Relaxed surfaces of BeSi7Ir8Pt8 (F-43m)

Miller indices refer to the conventional cell with roughly a = 11.2 Å. A slab's termination, or an adsorbate's site, needn't be the most stable one. Unless it was free, the lattice is the bulk crystal's, which may come from another functional.

A (111) slab (2 Be, 16 Ir, 16 Pt and 14 Si atoms), relaxed in r2SCAN with the first 24 atoms held:
48
Lattice="7.9415 0 0 -3.9707 6.8775 0 0 0 25.6753" pbc="T T F"
Ir 0 0 10.412
Ir 3.971 0.008 10.413
Ir 1.992 3.435 10.413
Ir 5.949 3.435 10.413
Si 0 2.289 11.224
Be 3.971 2.293 11.221
Si -1.989 5.733 11.224
Si 1.989 5.733 11.224
Pt 2.022 1.168 12.016
Pt 5.919 1.168 12.016
Pt 3.971 4.542 12.016
Pt 0 4.585 12.031
Ir 3.971 2.293 13.644
Ir 0 2.291 13.652
Ir -1.987 5.732 13.652
Ir 1.987 5.732 13.652
Si 1.982 1.144 14.46
Si 5.96 1.144 14.46
Si 0 4.585 14.463
Si 3.971 4.589 14.46
Pt 0 0 15.319
Pt 3.971 0 15.274
Pt -1.986 3.439 15.274
Pt 1.986 3.439 15.274
Ir 1.997 1.153 7.247
Ir 5.945 1.153 7.247
Ir 3.971 4.572 7.247
Ir 0 4.585 7.261
Si 0 0 7.918
Si 3.971 0.013 7.964
Si 1.996 3.432 7.964
Si 5.945 3.432 7.964
Pt 0 2.287 8.81
Pt -1.99 5.734 8.81
Pt 1.99 5.734 8.81
Pt 3.971 2.293 8.88
Ir 1.977 1.142 16.886
Ir 5.964 1.142 16.886
Ir 0 4.585 16.904
Ir 3.971 4.594 16.886
Be 0 0 17.641
Si 3.971 0.003 17.72
Si 1.988 3.437 17.72
Si 5.954 3.437 17.72
Pt 0 2.249 18.422
Pt -2.023 5.753 18.422
Pt 2.023 5.753 18.422
Pt 3.971 2.293 18.459

A (111) slab (2 Be, 16 Ir, 16 Pt and 14 Si atoms), relaxed in r2SCAN with the first 24 atoms held:
48
Lattice="7.9415 0 0 -3.9707 6.8775 0 0 0 25.711" pbc="T T F"
Ir 0 0 10.392
Ir -1.984 3.44 10.4
Ir 1.984 3.44 10.4
Ir 0 6.876 10.4
Si 0 2.296 11.208
Si 3.971 2.293 11.211
Si -1.982 5.729 11.208
Si 1.982 5.729 11.208
Pt 1.985 1.146 12.022
Pt 5.956 1.146 12.022
Pt 3.971 4.585 12.022
Pt 0 4.585 12.067
Ir 0 2.3 13.645
Ir 3.971 2.293 13.644
Ir -1.979 5.727 13.645
Ir 1.979 5.727 13.645
Si 1.989 1.148 14.456
Si 5.953 1.148 14.456
Be 0 4.585 14.453
Si 3.971 4.581 14.456
Pt -1.948 3.46 15.248
Pt 1.948 3.46 15.248
Pt 0 6.835 15.248
Pt 0 0 15.263
Ir 0 4.585 7.237
Ir 1.982 1.144 7.254
Ir 5.96 1.144 7.254
Ir 3.971 4.589 7.254
Si -1.979 3.442 7.927
Si 1.979 3.442 7.927
Si 0 6.871 7.927
Be 0 0 8.027
Pt 0 2.249 8.793
Pt 3.971 2.293 8.801
Pt -2.023 5.753 8.793
Pt 2.023 5.753 8.793
Ir 1.982 1.145 16.884
Ir 5.959 1.145 16.884
Ir 0 4.585 16.869
Ir 3.971 4.588 16.884
Si 0 0 17.713
Si -1.975 3.445 17.68
Si 1.975 3.445 17.68
Si 0 6.866 17.68
Pt 0 2.293 18.44
Pt 3.971 2.293 18.416
Pt -1.985 5.731 18.44
Pt 1.985 5.731 18.44

A (110) slab (3 Be, 24 Ir, 24 Pt and 21 Si atoms), relaxed in r2SCAN with the first 24 atoms held:
72
Lattice="7.9415 0 0 0 11.231 0 0 0 24.2839" pbc="T T F"
Pt 3.971 6.993 11.131
Pt 0 1.378 11.205
Pt 3.971 1.404 11.168
Si 1.982 2.808 11.164
Si 5.96 2.808 11.164
Ir 0 4.211 11.166
Ir 3.971 4.216 11.161
Pt 0 7.02 11.167
Si 1.989 8.423 11.171
Si 5.953 8.423 11.171
Ir 0 9.832 11.175
Ir 3.971 9.826 11.169
Be 0 0 13.153
Ir 1.979 1.399 13.153
Ir 5.963 1.399 13.153
Pt 1.986 4.211 13.153
Pt 5.956 4.211 13.153
Si 0 5.615 13.153
Si 3.971 5.62 13.153
Ir 1.987 7.02 13.153
Ir 5.955 7.02 13.153
Pt 1.948 9.853 13.153
Pt 5.993 9.853 13.153
Si 3.971 11.226 13.153
Pt 0 1.438 7.208
Pt 3.971 1.431 7.19
Si 1.998 2.882 7.224
Si 5.944 2.882 7.224
Ir 0 4.275 7.226
Pt 0 7.018 7.173
Pt 3.971 6.957 7.25
Si 1.996 8.438 7.225
Si 5.946 8.438 7.225
Ir 3.971 9.841 7.234
Ir 0 9.855 7.249
Ir 3.971 4.297 7.257
Si 0 0.015 9.194
Si 3.971 0.013 9.163
Ir 1.986 1.409 9.185
Ir 5.955 1.409 9.185
Pt 2.024 4.242 9.218
Pt 5.917 4.242 9.218
Si 0 5.622 9.177
Be 3.971 5.623 9.207
Ir 1.991 7.014 9.198
Ir 5.95 7.014 9.198
Pt 1.986 9.832 9.207
Pt 5.955 9.832 9.207
Pt 0 1.376 15.064
Pt 3.971 1.404 15.118
Si 1.982 2.805 15.136
Si 5.959 2.805 15.136
Ir 0 4.206 15.13
Ir 3.971 4.211 15.133
Pt 0 7.021 15.099
Pt 3.971 7.007 15.142
Si 1.988 8.449 15.131
Si 5.954 8.449 15.131
Ir 0 9.829 15.127
Ir 3.971 9.831 15.142
Be 3.971 5.654 16.98
Si 0 0.048 17.081
Si 3.971 0.049 17.125
Ir 1.988 1.459 17.093
Ir 5.954 1.459 17.093
Pt 1.989 4.236 17.097
Pt 5.952 4.236 17.097
Si 0 5.66 17.114
Ir 1.952 7.083 17.057
Ir 5.99 7.083 17.057
Pt 1.99 9.838 17.147
Pt 5.951 9.838 17.147

A (100) slab (2 Be, 16 Ir, 16 Pt and 14 Si atoms), relaxed in r2SCAN:
48
Lattice="7.9415 0 0 0 7.9415 0 0 0 25.551" pbc="T T F"
Si 5.999 1.952 7.536
Si 1.943 5.99 7.536
Pt 0.117 1.935 8.638
Pt 3.888 1.98 8.564
Ir 1.978 3.947 8.634
Ir 5.963 3.994 8.634
Pt 4.054 5.961 8.564
Pt 7.825 6.006 8.638
Ir 1.966 0.05 8.685
Ir 5.975 7.891 8.685
Si 3.971 3.971 9.941
Be 0 0 10.021
Si 3.971 0 9.974
Si 0 3.971 9.967
Pt 5.987 0.009 11.392
Ir 3.973 1.987 11.371
Ir 7.935 1.983 11.389
Pt 1.988 3.976 11.392
Pt 5.953 3.966 11.392
Ir 0.006 5.959 11.389
Ir 3.969 5.955 11.371
Pt 1.954 7.932 11.392
Si 1.985 1.98 12.768
Si 5.951 1.985 12.783
Si 1.99 5.956 12.783
Si 5.956 5.961 12.768
Ir 1.984 0.002 14.18
Pt 0.005 1.983 14.159
Pt 3.961 2.017 14.159
Ir 1.988 3.964 14.162
Ir 5.953 3.977 14.162
Pt 3.98 5.925 14.159
Pt 7.937 5.959 14.159
Ir 5.958 7.939 14.18
Be 3.971 3.971 15.53
Si 0 0 15.61
Si 3.971 0 15.577
Si 0 3.971 15.584
Ir 4.021 2.005 16.866
Ir 7.918 1.993 16.917
Pt 5.906 3.854 16.913
Pt 2.036 4.088 16.913
Ir 0.024 5.949 16.917
Ir 3.92 5.937 16.866
Pt 5.951 0.083 16.987
Pt 1.991 7.859 16.987
Si 2.019 2.028 18.015
Si 5.923 5.914 18.015

A (331) slab (4 Be, 32 Ir, 32 Pt and 28 Si atoms), relaxed in r2SCAN with the first 40 atoms held:
96
Lattice="7.9415 0 0 3.9707 17.3081 0 0 0 23.9899" pbc="T T F"
Be 3.971 4.555 10.066
Si 7.941 4.55 10.067
Si 5.96 13.208 10.063
Si 9.923 13.208 10.063
Pt 2.022 3.214 10.382
Pt 5.919 3.214 10.382
Pt 3.971 11.843 10.389
Pt 7.941 11.825 10.431
Ir 1.984 0.456 11.032
Ir 5.958 0.456 11.032
Ir 3.971 9.109 11.034
Ir 7.941 9.116 11.038
Si 1.989 7.744 11.358
Si 5.953 7.744 11.358
Si 3.971 16.402 11.354
Si 7.941 16.397 11.355
Pt 3.971 6.343 11.647
Pt 7.941 6.377 11.676
Pt 5.956 15.03 11.677
Pt 9.927 15.03 11.677
Ir 3.971 3.647 12.313
Ir 7.941 3.642 12.32
Ir 5.963 12.293 12.322
Ir 9.92 12.293 12.322
Si 1.982 2.277 12.64
Si 5.96 2.277 12.64
Si 3.971 10.927 12.644
Be 7.941 10.931 12.643
Pt 3.971 0.911 12.965
Pt 7.941 0.894 13.007
Pt 5.993 9.59 12.959
Pt 9.89 9.59 12.959
Ir 1.987 6.833 13.609
Ir 5.955 6.833 13.609
Ir 3.971 15.492 13.615
Ir 7.941 15.486 13.611
Si 3.971 5.47 13.93
Si 7.941 5.466 13.931
Si 5.96 14.121 13.935
Si 9.923 14.121 13.935
Ir 3.971 8.127 7.253
Ir 7.942 8.151 7.267
Ir 5.958 16.835 7.255
Ir 9.925 16.835 7.255
Si 1.99 6.848 7.545
Si 5.951 6.848 7.545
Si 7.941 15.564 7.514
Be 3.971 15.571 7.654
Pt 7.941 5.419 7.834
Pt 3.971 5.374 7.924
Pt 5.946 14.13 7.869
Pt 9.936 14.13 7.869
Ir 3.971 2.794 8.479
Ir 7.942 2.781 8.465
Ir 5.95 11.444 8.467
Ir 9.933 11.444 8.467
Si 1.981 1.404 8.724
Si 5.96 1.404 8.724
Si 3.971 10.044 8.703
Si 7.941 10.055 8.744
Pt 3.971 0.05 9.134
Pt 7.941 0.022 9.107
Pt 5.953 8.697 9.121
Pt 9.929 8.697 9.121
Ir 1.995 5.917 9.772
Ir 5.946 5.917 9.772
Ir 3.971 14.581 9.762
Ir 7.941 14.58 9.761
Pt 1.987 4.091 14.224
Pt 5.955 4.091 14.224
Pt 3.971 12.747 14.228
Pt 7.942 12.707 14.179
Ir 1.973 1.324 14.882
Ir 5.971 1.324 14.882
Ir 3.972 9.994 14.891
Ir 7.942 9.993 14.878
Be 7.942 0.025 15.183
Si 5.968 8.677 15.236
Si 9.916 8.677 15.236
Si 3.971 0.014 15.25
Pt 3.971 7.273 15.549
Pt 5.937 15.933 15.538
Pt 9.946 15.934 15.538
Pt 7.942 7.255 15.562
Ir 3.971 4.591 16.119
Ir 7.942 4.585 16.123
Ir 5.96 13.287 16.127
Ir 9.924 13.287 16.127
Si 7.942 11.88 16.44
Si 1.976 3.183 16.468
Si 5.967 3.183 16.468
Si 3.971 11.887 16.479
Pt 7.942 1.848 16.716
Pt 3.971 1.888 16.747
Pt 5.954 10.574 16.737
Pt 9.93 10.574 16.736

A (311) slab (4 Be, 32 Ir, 32 Pt and 28 Si atoms), relaxed in r2SCAN with the first 40 atoms held:
96
Lattice="7.9415 0 0 -3.9707 13.1695 0 0 0 27.8733" pbc="T T F"
Ir 0 3.593 11.395
Ir 3.971 3.6 11.392
Ir -1.987 10.177 11.392
Ir 1.987 10.177 11.392
Pt 2.022 5.399 12.216
Pt 5.919 5.399 12.216
Pt 0 11.973 12.24
Pt 3.971 11.995 12.279
Si 1.982 2.996 12.664
Si 5.96 2.996 12.664
Si 0 9.578 12.663
Si 3.971 9.58 12.659
Ir 1.979 0.597 13.091
Ir 5.963 0.597 13.091
Ir 0 7.182 13.087
Ir 3.971 7.179 13.079
Pt 0 2.35 13.941
Pt 3.971 2.394 13.933
Pt -1.986 8.979 13.933
Pt 1.986 8.979 13.933
Be 0 0 14.356
Si -1.982 6.582 14.355
Si 1.982 6.582 14.355
Si 0 13.167 14.361
Ir 1.984 4.191 14.779
Ir 5.958 4.191 14.779
Ir 0 10.776 14.781
Ir 3.971 10.783 14.778
Pt 3.971 5.987 15.626
Pt -2.022 12.582 15.602
Pt 2.022 12.582 15.602
Pt 0 6.008 15.665
Si 0 3.594 16.045
Si 3.971 3.592 16.049
Si -1.982 10.18 16.051
Si 1.982 10.18 16.051
Ir 0 1.193 16.465
Ir 3.971 1.196 16.473
Ir -1.979 7.78 16.477
Ir 1.979 7.78 16.477
Pt 0.034 1.172 7.289
Pt 2.001 7.77 7.284
Si 3.981 11.955 7.644
Si 2.021 5.399 7.672
Si 5.936 5.26 7.768
Ir 1.936 3.026 8.007
Ir 6.003 2.953 8.042
Ir 3.916 9.593 8.003
Be -0.003 11.749 7.956
Ir 0.06 9.511 8.053
Pt 0.027 4.822 8.826
Pt -1.981 11.363 8.797
Pt 1.981 11.405 8.815
Pt 3.957 4.795 8.872
Si 3.956 2.386 9.19
Si -2.007 8.981 9.184
Si 0.013 2.405 9.318
Si 2.013 8.984 9.329
Ir 3.969 0.027 9.668
Ir -1.982 6.628 9.654
Ir 2 6.581 9.75
Ir 3.971 13.159 9.727
Pt 2.005 1.785 10.546
Pt 5.936 1.792 10.555
Pt 4 8.33 10.562
Pt -0.02 8.38 10.562
Si -0.008 5.995 10.977
Be 3.977 5.991 10.959
Si -1.987 12.565 10.961
Si 1.988 12.58 10.975
Pt 1.987 3.005 17.26
Pt 5.958 2.981 17.299
Pt 0.014 9.552 17.25
Pt 3.957 9.589 17.266
Si 1.983 0.533 17.71
Be 0.003 7.166 17.707
Si 5.97 0.576 17.845
Si 3.993 7.155 17.782
Ir -0.04 4.783 18.18
Ir 4.009 4.777 18.218
Ir -1.983 11.337 18.177
Ir 1.987 11.33 18.246
Pt 1.933 6.455 18.951
Pt -3.955 13.127 19.059
Pt -0.008 13.128 19.057
Pt -1.893 6.808 19.174
Si 1.945 4.115 19.385
Si -0.009 10.72 19.419
Si 3.978 10.75 19.437
Ir -0.561 2.522 19.541
Si 5.978 4.443 19.496
Ir 0.367 8.408 19.593
Ir 1.987 1.81 19.695
Pt 4.578 2.518 19.693
Ir 3.481 8.475 19.663
Pt -2.021 9.45 20.143

A (210) slab (5 Be, 40 Ir, 40 Pt and 35 Si atoms), relaxed in r2SCAN with the first 44 atoms held:
120
Lattice="11.231 0 0 -5.6155 12.5566 0 0 0 26.8766" pbc="T T F"
Pt 4.238 5.639 11.52
Ir 7.015 5.648 11.548
Pt -1.404 5.651 11.555
Ir 1.405 5.651 11.556
Pt -4.211 11.929 11.555
Ir -1.399 11.922 11.557
Pt 1.378 11.894 11.567
Ir 4.211 11.93 11.554
Si 2.808 3.771 12.185
Si 8.423 3.763 12.18
Be 0 10.045 12.183
Si 5.615 10.045 12.183
Ir 1.399 1.886 12.817
Pt 4.211 1.883 12.81
Ir 7.02 1.883 12.809
Pt 9.853 1.895 12.846
Ir -1.399 8.168 12.808
Pt 1.378 8.197 12.799
Ir 4.211 8.16 12.811
Pt 7.02 8.161 12.811
Si 8.423 0.002 13.434
Si 0.005 6.278 13.438
Si 5.611 6.278 13.438
Si -2.808 12.554 13.443
Pt -1.378 10.661 14.031
Ir -1.399 4.388 14.068
Pt 1.378 4.36 14.078
Ir 4.211 4.396 14.066
Pt 7.02 4.395 14.066
Ir -4.211 10.674 14.067
Ir 1.399 10.671 14.06
Pt 4.211 10.673 14.066
Be 0 2.511 14.694
Si 5.615 2.511 14.694
Si -2.808 8.794 14.696
Si 2.808 8.785 14.692
Ir 4.211 0.626 15.322
Pt 7.02 0.628 15.322
Ir 9.832 0.634 15.32
Pt 1.378 0.663 15.31
Pt -1.404 6.906 15.321
Ir 1.405 6.906 15.32
Ir 7.015 6.908 15.328
Pt 4.238 6.918 15.357
Si 8.392 5.954 7.425
Be 5.63 12.161 7.649
Pt -1.345 4.23 7.804
Pt -4.166 10.527 7.829
Ir 6.884 4.291 7.863
Ir 4.095 10.579 7.866
Pt 1.361 10.694 7.891
Ir 1.382 4.341 7.958
Pt 4.24 4.46 7.998
Ir -1.45 10.635 7.951
Si 8.342 2.506 8.445
Si 5.53 8.773 8.435
Si 2.831 2.525 8.46
Si -0.006 8.816 8.48
Pt 4.26 0.62 8.94
Ir 1.443 0.649 9.015
Ir 6.993 0.641 9.016
Pt 9.814 0.664 8.97
Ir -1.383 6.932 8.981
Pt 1.437 6.914 8.959
Ir 4.177 6.905 9.042
Pt 6.945 6.906 9.003
Be 5.63 5.043 9.732
Si -0.008 5.057 9.68
Si -2.807 11.321 9.698
Si 2.787 11.347 9.689
Pt 1.398 3.113 10.344
Ir 4.227 3.117 10.325
Ir 9.828 3.113 10.321
Pt 6.996 3.155 10.335
Ir 1.405 9.406 10.33
Pt 4.199 9.411 10.34
Ir 7.015 9.382 10.323
Pt -1.389 9.406 10.386
Si -0.004 1.242 10.919
Si 5.617 1.235 10.897
Si -2.806 7.514 10.901
Si 2.797 7.524 10.909
Si -0.008 11.305 15.947
Si 2.794 5.037 15.958
Si 8.423 5.039 15.978
Si 5.618 11.329 15.98
Pt -1.385 3.143 16.504
Ir 1.392 3.161 16.544
Pt 4.19 3.158 16.522
Pt 1.389 9.426 16.524
Ir 4.226 9.434 16.549
Ir 7.022 3.165 16.562
Ir -1.404 9.441 16.559
Pt 7.001 9.415 16.551
Be 5.63 7.521 17.146
Si 2.775 1.231 17.17
Si 8.436 1.224 17.189
Si -0.012 7.498 17.191
Ir 4.18 5.659 17.822
Ir 1.394 11.898 17.823
Ir -1.394 5.634 17.899
Pt 1.441 5.646 17.918
Pt 6.942 5.657 17.875
Ir -4.193 11.911 17.914
Pt -1.357 11.931 17.908
Pt 4.18 11.873 17.932
Si -0.018 3.775 18.409
Si 5.533 3.781 18.411
Si 2.765 9.993 18.408
Si -2.827 10.054 18.441
Ir 4.161 1.921 18.916
Pt 6.951 1.867 18.945
Pt 4.237 8.096 18.877
Ir 1.364 8.188 18.933
Ir 9.738 1.992 19.028
Ir 6.895 8.276 19.007
Pt 1.482 2.05 19.093
Pt -1.335 8.316 19.087
Si 0.003 0.322 19.506
Si -2.848 6.603 19.464

A (310) slab (6 Be, 48 Ir, 48 Pt and 42 Si atoms), relaxed in r2SCAN:
144
Lattice="11.231 0 0 0 17.7577 0 0 0 25.0078" pbc="T T F"
Pt 6.992 12.347 7.313
Ir 9.723 12.308 7.395
Pt 1.35 12.429 7.381
Ir 4.139 12.373 7.399
Si 8.464 16.536 7.387
Si 2.764 7.752 7.477
Pt 9.98 14.888 8.02
Pt 4.269 6.098 8.082
Ir 6.969 14.941 8.079
Si 0.092 1.593 8.183
Ir 1.26 6.168 8.16
Ir 6.972 6.217 8.22
Pt 9.837 6.322 8.248
Si 5.58 10.65 8.158
Si 11.163 10.615 8.154
Ir 1.462 15.009 8.248
Pt 4.21 15.038 8.15
Be 5.604 1.574 8.462
Si 2.746 4.483 8.933
Si 8.394 4.492 8.932
Ir 4.218 8.877 8.937
Pt 7.056 8.865 8.904
Pt 1.532 17.632 8.854
Pt 7.033 17.699 8.862
Ir 9.873 17.674 8.862
Pt 1.331 8.853 8.973
Ir 9.794 8.86 9.022
Ir 4.21 17.658 8.996
Si 2.845 13.273 9.082
Si 8.393 13.286 9.056
Ir 1.43 2.679 9.727
Pt 4.2 2.695 9.722
Pt 9.824 2.68 9.665
Ir 7.043 2.674 9.756
Si 5.644 15.931 9.823
Si 0.017 15.969 9.846
Si 5.607 7.141 9.869
Be 11.22 7.123 9.929
Ir 1.405 11.482 9.927
Ir 7.004 11.497 9.925
Pt 4.239 11.507 10
Pt 9.817 11.501 9.954
Si 8.451 0.887 10.615
Si 2.804 0.907 10.656
Pt 1.376 5.346 10.741
Ir 4.203 5.316 10.725
Pt 7.011 5.314 10.747
Ir 9.824 5.304 10.722
Si 2.808 9.724 10.771
Si 8.402 9.732 10.77
Pt 6.997 14.143 10.808
Pt 1.413 14.164 10.815
Ir 4.242 14.17 10.812
Ir 9.851 14.182 10.763
Si 11.229 3.52 11.535
Si 5.612 3.533 11.55
Pt 9.857 7.974 11.643
Ir 1.427 16.868 11.589
Pt 4.228 16.859 11.613
Ir 7.043 16.865 11.576
Pt 9.868 16.892 11.6
Ir 1.395 7.984 11.663
Pt 4.219 7.988 11.657
Ir 7.006 7.996 11.651
Si 0.015 12.397 11.687
Be 5.626 12.4 11.701
Ir 4.201 1.786 12.445
Pt 7.037 1.782 12.438
Ir 9.826 1.782 12.422
Pt 1.384 1.748 12.457
Si 2.811 6.21 12.509
Si 8.427 6.22 12.499
Si 2.832 15.086 12.526
Si 8.447 15.102 12.482
Pt 1.422 10.649 12.57
Ir 4.21 10.649 12.586
Ir 9.816 10.644 12.563
Pt 6.999 10.683 12.55
Be 0.011 0.03 13.307
Si 5.63 0.034 13.321
Ir 7.011 4.446 13.344
Ir 1.391 4.434 13.357
Pt 9.834 4.442 13.351
Pt 4.242 4.457 13.364
Ir 1.428 13.323 13.432
Pt 4.252 13.296 13.408
Ir 7.043 13.321 13.418
Pt 9.844 13.329 13.395
Si 5.613 8.911 13.473
Si 11.227 8.898 13.457
Si 2.787 2.698 14.238
Si 8.424 2.707 14.237
Pt 1.382 16.045 14.2
Ir 4.235 16.006 14.245
Pt 7.029 16.024 14.193
Ir 9.857 16.018 14.196
Pt 1.396 7.117 14.261
Ir 4.208 7.126 14.286
Pt 6.992 7.084 14.266
Ir 9.819 7.114 14.283
Si 2.836 11.543 14.393
Si 8.419 11.524 14.352
Pt 9.855 0.924 15.008
Ir 1.389 0.934 15.083
Pt 4.202 0.93 15.053
Ir 7.021 0.948 15.081
Be 5.604 5.308 15.079
Si 11.223 5.29 15.139
Si 5.633 14.219 15.162
Si 0.029 14.257 15.184
Pt 9.816 9.735 15.286
Ir 1.428 9.757 15.251
Pt 4.209 9.75 15.342
Ir 7.046 9.752 15.281
Si 8.46 16.915 15.926
Ir 4.179 3.571 15.986
Pt 6.946 3.578 16.035
Ir 9.825 12.53 16.012
Si 2.778 16.902 15.952
Pt 1.441 3.566 16.104
Ir 9.834 3.553 16.071
Si 2.779 7.939 16.075
Si 8.361 7.947 16.075
Pt 1.418 12.489 16.146
Ir 4.257 12.514 16.146
Pt 7.147 12.556 16.154
Be 11.22 10.856 16.546
Si 11.195 1.781 16.849
Pt 4.221 6.108 16.76
Ir 1.356 6.213 16.787
Ir 6.875 6.262 16.848
Si 5.707 10.837 16.824
Ir 7.077 15.179 16.76
Si 5.547 1.815 16.853
Pt 9.884 6.332 16.926
Pt 9.825 15.15 16.858
Ir 1.353 15.247 16.929
Pt 4.365 15.3 16.987
Si 8.38 4.678 17.53
Pt 6.966 0.001 17.626
Ir 4.107 0.122 17.613
Ir 9.754 0.058 17.608
Si 2.848 13.652 17.621
Pt 1.377 0.083 17.695
